Relaxed crystal structures

Fe3N (P4mm), relaxed in r2SCAN:
{"group": "P4mm", "cell": {"a": 3.741, "c": 3.869}, "sites": [["Fe", "1a", 0, 0, 0], ["Fe", "2c", 0.5, 0, 0.4372], ["N", "1a", 0, 0, 0.5254]]}

Fe12Pd4N3 (Im-3m), relaxed in r2SCAN:
{"group": "Im-3m", "cell": {"a": 7.628}, "sites": [["N", "6b", 0, 0.5, 0.5], ["Pd", "8c", 0.25, 0.25, 0.25], ["Fe", "12e", 0.236, 0, 0], ["Fe", "12d", 0.25, 0, 0.5]]}

Fe21Pd7N6 (R-3), relaxed in r2SCAN:
{"group": "R-3", "cell": {"a": 14.335, "c": 6.626}, "sites": [["N", "18f", 0.2361, 0.1898, 0.3282], ["Fe", "18f", 0.1118, 0.0897, 0.1541], ["Fe", "18f", 0.358, 0.2845, 0.4909], ["Fe", "18f", 0.5961, 0.4738, 0.8327], ["Fe", "9d", 0.5, 0, 0.5], ["Pd", "3b", 0, 0, 0.5], ["Pd", "18f", 0.0484, 0.2406, 0.1712]]}

Fe9Pd3N2 (P-3m1), relaxed in r2SCAN:
{"group": "P-3m1", "cell": {"a": 5.397, "c": 6.55}, "sites": [["N", "2d", "1/3", "2/3", 0.6693], ["Fe", "6i", 0.1596, 0.8404, 0.847], ["Fe", "3f", 0.5, 0, 0.5], ["Pd", "1b", 0, 0, 0.5], ["Pd", "2d", "1/3", "2/3", 0.172]]}

Fe12Pd4N3 (P4/mmm), relaxed in r2SCAN:
{"group": "P4/mmm", "cell": {"a": 3.865, "c": 14.889}, "sites": [["Fe", "2f", 0, 0.5, 0], ["Fe", "2h", 0.5, 0.5, 0.1078], ["Pd", "2g", 0, 0, 0.1213], ["Fe", "4i", 0, 0.5, 0.2439], ["N", "2h", 0.5, 0.5, 0.2433], ["Fe", "2h", 0.5, 0.5, 0.372], ["Pd", "2g", 0, 0, 0.3706], ["Fe", "2e", 0, 0.5, 0.5], ["N", "1d", 0.5, 0.5, 0.5]]}

Fe12Pd4N3 (Pmm2), relaxed in r2SCAN:
{"group": "Pmm2", "cell": {"a": 3.822, "b": 3.828, "c": 15.259}, "sites": [["Pd", "1c", 0.5, 0, 0], ["Fe", "1b", 0, 0.5, -0.0002], ["Pd", "1a", 0, 0, 0.1273], ["Fe", "1d", 0.5, 0.5, 0.1174], ["Fe", "1b", 0, 0.5, 0.2543], ["Fe", "1c", 0.5, 0, 0.2531], ["N", "1d", 0.5, 0.5, 0.248], ["Fe", "1a", 0, 0, 0.3736], ["Fe", "1d", 0.5, 0.5, 0.3737], ["Fe", "1b", 0, 0.5, 0.4931], ["Fe", "1c", 0.5, 0, 0.4935], ["N", "1d", 0.5, 0.5, 0.4994], ["Pd", "1a", 0, 0, 0.622], ["Fe", "1d", 0.5, 0.5, 0.6237], ["Fe", "1b", 0, 0.5, 0.7487], ["Fe", "1c", 0.5, 0, 0.7496], ["N", "1d", 0.5, 0.5, 0.7491], ["Pd", "1a", 0, 0, 0.873], ["Fe", "1d", 0.5, 0.5, 0.8815]]}
